Relaxed surfaces of FeVO4 (C2/m)

Miller indices refer to the conventional cell with roughly a = 9.9 Å, b = 9.0 Å, c = 6.9 Å, beta = 107.3°. A slab's termination, or an adsorbate's site, needn't be the most stable one. Unless it was free, the lattice is the bulk crystal's, which may come from another functional.

A (100) slab with OH added as an adsorbate (16 Fe, 1 H, 65 O and 16 V atoms, net moment 1 μB), relaxed in r2SCAN with the first 48 atoms held:
98
Lattice="8.9694 0 0 0 13.6317 0 0 0 26.0906" pbc="T T F"
O 4.485 1.345 6.184
O 4.485 8.161 6.184
O 4.485 4.483 6.366
O 4.485 11.299 6.366
Fe 4.485 6.348 6.892
Fe 4.485 13.164 6.892
V 4.485 2.86 7.069
V 4.485 9.676 7.069
O 3.097 2.767 8.046
O 5.872 2.767 8.046
O 3.097 9.582 8.046
O 5.872 9.582 8.046
O 3.11 6.501 8.112
O 5.859 6.501 8.112
O 3.11 13.317 8.112
O 5.86 13.317 8.112
O 1.461 4.746 9.242
O 7.508 4.746 9.242
O 1.461 11.562 9.242
O 7.508 11.562 9.242
Fe 1.898 2.903 9.475
Fe 7.072 2.903 9.475
V 2.212 6.26 9.524
V 6.758 6.26 9.524
Fe 1.898 9.719 9.475
Fe 7.071 9.719 9.475
V 2.212 13.076 9.524
V 6.758 13.076 9.524
O 1.364 1.032 9.725
O 7.606 1.032 9.725
O 1.364 7.848 9.725
O 7.605 7.848 9.725
O 0 3.019 10.638
O 0 9.835 10.638
O 3.123 3.054 10.864
O 5.846 3.054 10.864
O 3.163 6.083 10.887
O 5.806 6.083 10.887
O 3.123 9.87 10.864
O 5.846 9.87 10.864
O 3.163 12.899 10.887
O 5.806 12.899 10.887
O 0 6.013 11.155
O 0 12.828 11.155
Fe 0 1.095 11.284
Fe 0 7.911 11.284
V 4.485 2.9 11.824
V 4.485 9.716 11.824
V 8.961 4.434 11.762
V 0.004 11.248 11.764
Fe 4.485 6.262 12.316
Fe 4.478 13.052 12.305
O 4.478 1.315 12.41
O 4.451 8.15 12.444
O 1.403 8.082 12.613
O 1.31 1.236 12.715
O 7.635 1.264 12.675
O 1.338 4.277 12.744
O 7.576 4.283 12.686
O 1.382 11.093 12.697
O 7.622 11.077 12.737
O 4.504 4.335 12.948
O 7.774 8.019 12.852
O 4.499 11.11 12.978
O 5.842 13.123 13.833
O 3.125 6.298 13.871
O 5.884 6.336 13.911
O 3.118 13.11 13.866
V 6.687 1.073 14.039
V 2.25 7.889 14.047
V 2.273 1.069 14.069
Fe 2.59 4.435 14.107
Fe 6.353 4.425 14.075
Fe 2.567 11.238 14.12
Fe 6.344 11.224 14.078
V 6.807 7.854 14.205
O 3.034 2.585 14.311
O 5.92 2.578 14.322
O 6.004 9.349 14.374
O 2.979 9.411 14.407
O 1.233 7.606 15.341
O 7.6 0.843 15.441
O 1.391 0.852 15.496
O 7.6 4.517 15.463
O 1.287 11.439 15.474
O 7.481 11.481 15.528
O 1.416 4.535 15.557
O 7.63 7.649 15.701
V 8.956 4.433 16.47
V 8.887 11.335 16.462
Fe 8.953 0.985 16.684
Fe 0.075 7.823 16.848
O 8.837 9.683 17.08
O 8.938 2.837 17.22
O 8.901 5.938 17.353
O 8.923 12.818 17.397
O 1.271 7.899 18.151
H 1.451 6.981 18.407

A (100) slab with OH added as an adsorbate (16 Fe, 1 H, 65 O and 16 V atoms, net moment 1 μB), relaxed in r2SCAN with the first 48 atoms held:
98
Lattice="8.9694 0 0 0 13.6317 0 0 0 26.0906" pbc="T T F"
O 4.485 1.345 6.184
O 4.485 8.161 6.184
O 4.485 4.483 6.366
O 4.485 11.299 6.366
Fe 4.485 6.348 6.892
Fe 4.485 13.164 6.892
V 4.485 2.86 7.069
V 4.485 9.676 7.069
O 3.097 2.767 8.046
O 5.872 2.767 8.046
O 3.097 9.582 8.046
O 5.872 9.582 8.046
O 3.11 6.501 8.112
O 5.859 6.501 8.112
O 3.11 13.317 8.112
O 5.86 13.317 8.112
O 1.461 4.746 9.242
O 7.508 4.746 9.242
O 1.461 11.562 9.242
O 7.508 11.562 9.242
Fe 1.898 2.903 9.475
Fe 7.072 2.903 9.475
V 2.212 6.26 9.524
V 6.758 6.26 9.524
Fe 1.898 9.719 9.475
Fe 7.071 9.719 9.475
V 2.212 13.076 9.524
V 6.758 13.076 9.524
O 1.364 1.032 9.725
O 7.606 1.032 9.725
O 1.364 7.848 9.725
O 7.605 7.848 9.725
O 0 3.019 10.638
O 0 9.835 10.638
O 3.123 3.054 10.864
O 5.846 3.054 10.864
O 3.163 6.083 10.887
O 5.806 6.083 10.887
O 3.123 9.87 10.864
O 5.846 9.87 10.864
O 3.163 12.899 10.887
O 5.806 12.899 10.887
O 0 6.013 11.155
O 0 12.828 11.155
Fe 0 1.095 11.284
Fe 0 7.911 11.284
V 4.485 2.9 11.824
V 4.485 9.716 11.824
V 8.963 4.433 11.764
V 8.926 11.259 11.867
Fe 4.48 6.248 12.297
Fe 4.472 13.066 12.262
O 4.586 1.327 12.454
O 4.55 8.137 12.485
O 1.291 1.272 12.713
O 7.629 1.305 12.694
O 1.344 4.286 12.74
O 7.589 4.284 12.707
O 7.679 8.045 12.74
O 1.352 8.07 12.66
O 1.293 11.139 12.843
O 4.413 11.164 12.834
O 7.502 11.155 12.805
O 4.517 4.321 12.943
O 5.895 13.077 13.811
O 3.131 13.187 13.828
O 3.121 6.296 13.861
O 5.852 6.316 13.878
V 6.686 1.096 14.048
V 2.262 7.881 14.047
V 6.675 7.904 14.05
V 2.256 1.094 14.069
Fe 2.581 4.437 14.119
Fe 6.38 4.439 14.104
Fe 6.236 11.306 14.218
O 3.043 2.6 14.301
O 3.039 9.367 14.348
O 5.994 9.505 14.295
Fe 2.777 11.287 14.252
O 5.961 2.604 14.4
O 7.612 0.814 15.427
O 1.314 7.638 15.428
O 4.747 11.402 15.388
O 1.392 0.872 15.506
O 7.608 4.601 15.509
O 7.525 7.697 15.486
O 7.706 11.394 15.473
O 1.412 4.56 15.569
O 1.512 11.395 15.63
H 4.756 10.544 15.838
V 8.968 4.487 16.515
V 0.055 11.302 16.51
Fe 8.956 0.993 16.693
Fe 8.949 7.821 16.685
O 8.93 2.865 17.214
O 0.005 9.664 17.211
O 8.956 6.01 17.393
O 8.965 12.826 17.394

A (100) slab (16 Fe, 64 O and 16 V atoms), relaxed in r2SCAN with the first 48 atoms held:
96
Lattice="8.9694 0 0 0 13.6317 0 0 0 26.0906" pbc="T T F"
O 4.485 1.345 6.184
O 4.485 8.161 6.184
O 4.485 4.483 6.366
O 4.485 11.299 6.366
Fe 4.485 6.348 6.892
Fe 4.485 13.164 6.892
V 4.485 2.86 7.069
V 4.485 9.676 7.069
O 3.097 2.767 8.046
O 5.872 2.767 8.046
O 3.097 9.582 8.046
O 5.872 9.582 8.046
O 3.11 6.501 8.112
O 5.859 6.501 8.112
O 3.11 13.317 8.112
O 5.86 13.317 8.112
O 1.461 4.746 9.242
O 7.508 4.746 9.242
O 1.461 11.562 9.242
O 7.508 11.562 9.242
Fe 1.898 2.903 9.475
Fe 7.072 2.903 9.475
V 2.212 6.26 9.524
V 6.758 6.26 9.524
Fe 1.898 9.719 9.475
Fe 7.071 9.719 9.475
V 2.212 13.076 9.524
V 6.758 13.076 9.524
O 1.364 1.032 9.725
O 7.606 1.032 9.725
O 1.364 7.848 9.725
O 7.605 7.848 9.725
O 0 3.019 10.638
O 0 9.835 10.638
O 3.123 3.054 10.864
O 5.846 3.054 10.864
O 3.163 6.083 10.887
O 5.806 6.083 10.887
O 3.123 9.87 10.864
O 5.846 9.87 10.864
O 3.163 12.899 10.887
O 5.806 12.899 10.887
O 0 6.013 11.155
O 0 12.828 11.155
Fe 0 1.095 11.284
Fe 0 7.911 11.284
V 4.485 2.9 11.824
V 4.485 9.716 11.824
V 8.968 4.433 11.767
V 8.967 11.249 11.767
Fe 4.486 6.238 12.307
Fe 4.486 13.054 12.307
O 4.494 1.321 12.435
O 4.486 8.136 12.436
O 1.309 1.248 12.713
O 7.636 1.25 12.694
O 1.355 4.279 12.732
O 7.602 4.278 12.72
O 1.323 8.064 12.702
O 7.648 8.066 12.705
O 1.354 11.094 12.733
O 7.601 11.096 12.719
O 4.487 4.313 12.953
O 4.483 11.129 12.953
O 3.121 6.3 13.864
O 5.848 6.301 13.867
O 3.118 13.118 13.862
O 5.845 13.115 13.869
V 2.27 1.071 14.07
V 6.694 1.072 14.063
Fe 2.588 4.429 14.116
Fe 6.383 4.429 14.115
V 2.273 7.887 14.065
V 6.696 7.889 14.068
Fe 2.587 11.245 14.117
Fe 6.384 11.245 14.117
O 3.026 2.584 14.34
O 3.023 9.4 14.348
O 5.948 2.587 14.357
O 5.945 9.403 14.35
O 1.385 0.834 15.491
O 7.605 0.827 15.465
O 7.594 4.569 15.535
O 1.373 7.644 15.476
O 7.593 7.647 15.48
O 7.594 11.38 15.536
O 1.4 4.561 15.553
O 1.4 11.383 15.554
V 0.005 4.471 16.52
V 0.006 11.288 16.522
Fe 8.968 0.985 16.7
Fe 0 7.799 16.699
O 8.965 2.849 17.224
O 0.003 9.664 17.224
O 0.001 5.986 17.405
O 8.967 12.803 17.406

A (100) slab (16 Fe, 64 O and 16 V atoms), relaxed in HSE06+D4 with the first 48 atoms held:
96
Lattice="8.9694 0 0 0 13.6317 0 0 0 26.0906" pbc="T T F"
O 4.485 1.345 6.184
O 4.485 8.161 6.184
O 4.485 4.483 6.366
O 4.485 11.299 6.366
Fe 4.485 6.348 6.892
Fe 4.485 13.164 6.892
V 4.485 2.86 7.069
V 4.485 9.676 7.069
O 3.097 2.767 8.046
O 5.872 2.767 8.046
O 3.097 9.582 8.046
O 5.872 9.582 8.046
O 3.11 6.501 8.112
O 5.859 6.501 8.112
O 3.11 13.317 8.112
O 5.86 13.317 8.112
O 1.461 4.746 9.242
O 7.508 4.746 9.242
O 1.461 11.562 9.242
O 7.508 11.562 9.242
Fe 1.898 2.903 9.475
Fe 7.072 2.903 9.475
V 2.212 6.26 9.524
V 6.758 6.26 9.524
Fe 1.898 9.719 9.475
Fe 7.071 9.719 9.475
V 2.212 13.076 9.524
V 6.758 13.076 9.524
O 1.364 1.032 9.725
O 7.606 1.032 9.725
O 1.364 7.848 9.725
O 7.605 7.848 9.725
O 0 3.019 10.638
O 0 9.835 10.638
O 3.123 3.054 10.864
O 5.846 3.054 10.864
O 3.163 6.083 10.887
O 5.806 6.083 10.887
O 3.123 9.87 10.864
O 5.846 9.87 10.864
O 3.163 12.899 10.887
O 5.806 12.899 10.887
O 0 6.013 11.155
O 0 12.828 11.155
Fe 0 1.095 11.284
Fe 0 7.911 11.284
V 4.485 2.9 11.824
V 4.485 9.716 11.824
V 0 4.443 11.749
V 0 11.259 11.75
Fe 4.485 6.243 12.309
Fe 4.485 13.059 12.309
O 4.485 1.337 12.401
O 4.485 8.152 12.401
O 1.313 1.243 12.719
O 7.656 1.243 12.719
O 1.343 4.289 12.698
O 7.626 4.289 12.698
O 1.313 8.058 12.718
O 7.656 8.058 12.718
O 1.343 11.105 12.699
O 7.626 11.105 12.699
O 4.485 4.309 12.951
O 4.485 11.125 12.952
O 3.114 6.313 13.843
O 5.855 6.313 13.843
O 3.114 13.129 13.843
O 5.855 13.129 13.843
V 2.264 1.075 14.054
V 6.706 1.075 14.054
Fe 2.581 4.433 14.081
Fe 6.388 4.433 14.081
V 2.264 7.89 14.054
V 6.706 7.89 14.054
Fe 2.581 11.249 14.081
Fe 6.388 11.249 14.081
O 3.006 2.578 14.315
O 5.964 2.578 14.315
O 3.006 9.394 14.315
O 5.964 9.394 14.315
O 1.378 0.836 15.452
O 7.592 0.836 15.452
O 1.373 4.558 15.509
O 7.596 4.558 15.509
O 1.377 7.652 15.452
O 7.592 7.652 15.452
O 1.373 11.374 15.509
O 7.596 11.374 15.509
V 0 4.471 16.477
V 0 11.287 16.477
Fe 0 0.992 16.668
Fe 0 7.808 16.668
O 0 2.863 17.185
O 0 9.679 17.185
O 0 5.974 17.354
O 0 12.79 17.354

A (100) slab with OH added as an adsorbate (16 Fe, 1 H, 65 O and 16 V atoms, net moment 1 μB), relaxed in HSE06+D4 with the first 48 atoms held:
98
Lattice="8.9694 0 0 0 13.6317 0 0 0 26.0906" pbc="T T F"
O 4.485 1.345 6.184
O 4.485 8.161 6.184
O 4.485 4.483 6.366
O 4.485 11.299 6.366
Fe 4.485 6.348 6.892
Fe 4.485 13.164 6.892
V 4.485 2.86 7.069
V 4.485 9.676 7.069
O 3.097 2.767 8.046
O 5.872 2.767 8.046
O 3.097 9.582 8.046
O 5.872 9.582 8.046
O 3.11 6.501 8.112
O 5.859 6.501 8.112
O 3.11 13.317 8.112
O 5.86 13.317 8.112
O 1.461 4.746 9.242
O 7.508 4.746 9.242
O 1.461 11.562 9.242
O 7.508 11.562 9.242
Fe 1.898 2.903 9.475
Fe 7.072 2.903 9.475
V 2.212 6.26 9.524
V 6.758 6.26 9.524
Fe 1.898 9.719 9.475
Fe 7.071 9.719 9.475
V 2.212 13.076 9.524
V 6.758 13.076 9.524
O 1.364 1.032 9.725
O 7.606 1.032 9.725
O 1.364 7.848 9.725
O 7.605 7.848 9.725
O 0 3.019 10.638
O 0 9.835 10.638
O 3.123 3.054 10.864
O 5.846 3.054 10.864
O 3.163 6.083 10.887
O 5.806 6.083 10.887
O 3.123 9.87 10.864
O 5.846 9.87 10.864
O 3.163 12.899 10.887
O 5.806 12.899 10.887
O 0 6.013 11.155
O 0 12.828 11.155
Fe 0 1.095 11.284
Fe 0 7.911 11.284
V 4.485 2.9 11.824
V 4.485 9.716 11.824
V 8.963 4.443 11.744
V 0.003 11.258 11.746
Fe 4.485 6.264 12.317
Fe 4.478 13.057 12.306
O 4.48 1.332 12.377
O 4.459 8.165 12.409
O 1.401 8.078 12.619
O 1.299 1.228 12.732
O 7.642 1.256 12.692
O 1.323 4.287 12.713
O 7.599 4.29 12.661
O 1.357 11.103 12.677
O 7.633 11.089 12.7
O 4.503 4.33 12.947
O 7.782 8.009 12.866
O 4.5 11.109 12.973
O 3.118 6.312 13.847
O 3.111 13.123 13.841
O 5.848 13.137 13.813
O 5.891 6.344 13.884
V 6.697 1.077 14.029
Fe 6.362 4.428 14.041
V 2.241 7.894 14.029
Fe 6.354 11.237 14.043
V 2.265 1.073 14.057
Fe 2.586 4.441 14.071
Fe 2.563 11.242 14.087
V 6.808 7.861 14.185
O 3.016 2.578 14.277
O 5.94 2.571 14.291
O 6.021 9.345 14.332
O 2.967 9.404 14.367
O 1.231 7.619 15.306
O 7.598 0.847 15.418
O 7.617 4.512 15.43
O 1.398 0.855 15.471
O 1.4 4.531 15.52
O 1.29 11.422 15.454
O 7.514 11.465 15.483
O 7.621 7.663 15.669
V 8.958 4.436 16.428
V 8.897 11.326 16.423
Fe 8.956 0.989 16.655
Fe 0.071 7.83 16.807
O 8.845 9.694 17.051
O 8.941 2.854 17.175
O 8.904 5.937 17.302
O 8.926 12.803 17.342
O 1.245 7.883 18.119
H 1.378 6.96 18.377
